Relaxed structures: Fm-3m Na2Te(111) on Fm-3m SrO(100)

3 cells of Na2Te(111) on 5 of SrO(100), with [10-1] along [001]; the film is strained by +0.8% and −3.0% in the plane and +0.8% along its normal. The learned potential PET-MAD placed the film on the substrate, for up to three pairs of terminations. DFT then relaxed up to 6 Å on each side of the interface, with the rest of the substrate held and the rest of the film rigid, and the same atoms of each slab alone.

The interface (30 Na, 35 O, 35 Sr and 15 Te atoms), relaxed in r2SCAN+rVV10:
115
Lattice="3.6408 3.6408 0 -10.9224 7.2816 0 0 0 50.4" pbc="T T F"
Sr 0 0 6.819
Sr -3.641 3.641 6.819
Sr 0 3.641 6.819
Sr -7.282 7.282 6.819
Sr -3.641 7.282 6.819
O -1.821 1.816 6.89
O -5.462 5.457 6.89
O -1.822 5.457 6.89
O -9.103 9.098 6.89
O -5.462 9.098 6.89
O -0.001 0.001 9.37
Sr -1.82 1.822 9.369
Sr 1.821 1.822 9.369
O -3.642 3.642 9.37
O -0.001 3.642 9.37
Sr -5.461 5.463 9.369
Sr -1.82 5.463 9.369
O -7.283 7.283 9.37
O -3.642 7.283 9.37
Sr -5.461 9.104 9.369
Sr 0 0 11.95
O -1.82 1.82 11.95
O 1.82 1.82 11.95
Sr -3.641 3.641 11.95
Sr 0 3.641 11.95
O -5.461 5.461 11.95
O -1.82 5.461 11.95
Sr -7.282 7.282 11.95
Sr -3.641 7.282 11.95
O -5.461 9.102 11.95
O 0 0 14.525
Sr -1.82 1.82 14.525
Sr 1.82 1.82 14.525
O -3.641 3.641 14.525
O 0 3.641 14.525
Sr -5.461 5.461 14.525
Sr -1.82 5.461 14.525
O -7.282 7.282 14.525
O -3.641 7.282 14.525
Sr -5.461 9.102 14.525
Sr 0 0 17.099
O -1.82 1.82 17.099
O 1.82 1.82 17.099
Sr -3.641 3.641 17.099
Sr 0 3.641 17.099
O -5.461 5.461 17.099
O -1.82 5.461 17.099
Sr -7.282 7.282 17.099
Sr -3.641 7.282 17.099
O -5.461 9.102 17.099
Sr -1.814 1.815 19.632
O -3.646 3.648 19.644
Sr -1.822 5.463 19.608
O 0.016 3.626 19.657
Sr -5.472 5.472 19.667
O -7.3 7.3 19.747
O -3.648 7.289 19.679
Sr -9.1 9.1 19.721
Sr -5.451 9.091 19.746
O -7.259 10.899 19.749
O -1.841 1.844 22.03
O -1.798 5.443 22.028
Sr -3.633 3.635 22.125
O -5.446 5.446 22.111
Sr -0.067 3.709 22.186
Sr -3.541 7.182 22.243
Sr -0.063 0.061 22.278
O 1.769 1.871 22.332
Sr -7.243 7.241 22.323
O -5.415 9.054 22.368
Na 1.499 2.132 24.648
Na -5.041 8.671 24.675
Na -3.521 3.499 25.572
Te -1.409 1.393 25.764
Te -2.774 6.394 25.842
Te -7.566 7.554 25.953
Na -0.543 4.166 26.93
Na -5.591 5.571 26.951
Na -6.723 10.349 27.034
Na -1.472 1.455 28.996
Na -2.711 6.333 28.982
Na -7.553 7.537 29.064
Te -0.654 4.277 30.099
Te -5.508 5.491 30.099
Te -6.722 10.345 30.099
Na 1.384 2.24 31.165
Na -3.471 3.454 31.165
Na -4.684 8.308 31.165
Na -0.668 4.294 33.239
Na -5.523 5.507 33.239
Na -6.736 10.362 33.239
Te 1.369 2.255 34.304
Te -3.485 3.468 34.304
Te -4.699 8.323 34.304
Na -1.448 1.431 35.37
Na -2.662 6.286 35.37
Na -7.516 7.499 35.37
Na 1.354 2.271 37.444
Na -3.5 3.485 37.444
Na -4.713 8.339 37.444
Te -1.463 1.446 38.509
Te -2.676 6.3 38.509
Te -7.531 7.514 38.509
Na -0.64 4.255 39.58
Na -5.494 5.469 39.58
Na -6.708 10.323 39.58
Na -1.466 1.462 41.628
Na -2.68 6.316 41.628
Na -7.534 7.53 41.628
Te -0.647 4.274 42.748
Te -5.501 5.488 42.748
Te -6.715 10.342 42.748
Na 1.391 2.235 43.656
Na -3.463 3.448 43.656
Na -4.677 8.303 43.656

The strained slab of Fm-3m Na2Te(111) alone (30 Na and 15 Te atoms), relaxed in r2SCAN+rVV10:
45
Lattice="3.6408 3.6408 0 -10.9224 7.2816 0 0 0 32" pbc="T T F"
Na 1.348 2.274 6.655
Na -3.507 3.493 6.66
Na -4.719 8.345 6.655
Te -1.463 1.445 7.554
Te -2.674 6.301 7.561
Te -7.528 7.513 7.553
Na -0.638 4.258 8.66
Na -5.494 5.479 8.668
Na -6.707 10.329 8.669
Na -1.478 1.461 10.718
Na -2.688 6.313 10.724
Na -7.544 7.527 10.714
Te -0.647 4.271 11.788
Te -5.501 5.485 11.788
Te -6.715 10.339 11.788
Na 1.391 2.234 12.854
Na -3.464 3.448 12.854
Na -4.678 8.302 12.854
Na -0.661 4.287 14.928
Na -5.516 5.501 14.928
Na -6.729 10.355 14.928
Te 1.376 2.248 15.993
Te -3.479 3.462 15.993
Te -4.692 8.316 15.993
Na -1.441 1.425 17.059
Na -2.655 6.279 17.059
Na -7.509 7.493 17.059
Na 1.361 2.265 19.133
Na -3.493 3.478 19.133
Na -4.707 8.333 19.133
Te -1.456 1.439 20.198
Te -2.669 6.294 20.198
Te -7.524 7.507 20.198
Na -0.633 4.249 21.269
Na -5.487 5.463 21.269
Na -6.701 10.317 21.269
Na -1.46 1.456 23.317
Na -2.673 6.31 23.317
Na -7.528 7.523 23.317
Te -0.64 4.268 24.437
Te -5.495 5.481 24.437
Te -6.708 10.336 24.437
Na 1.398 2.228 25.345
Na -3.457 3.442 25.345
Na -4.67 8.296 25.345
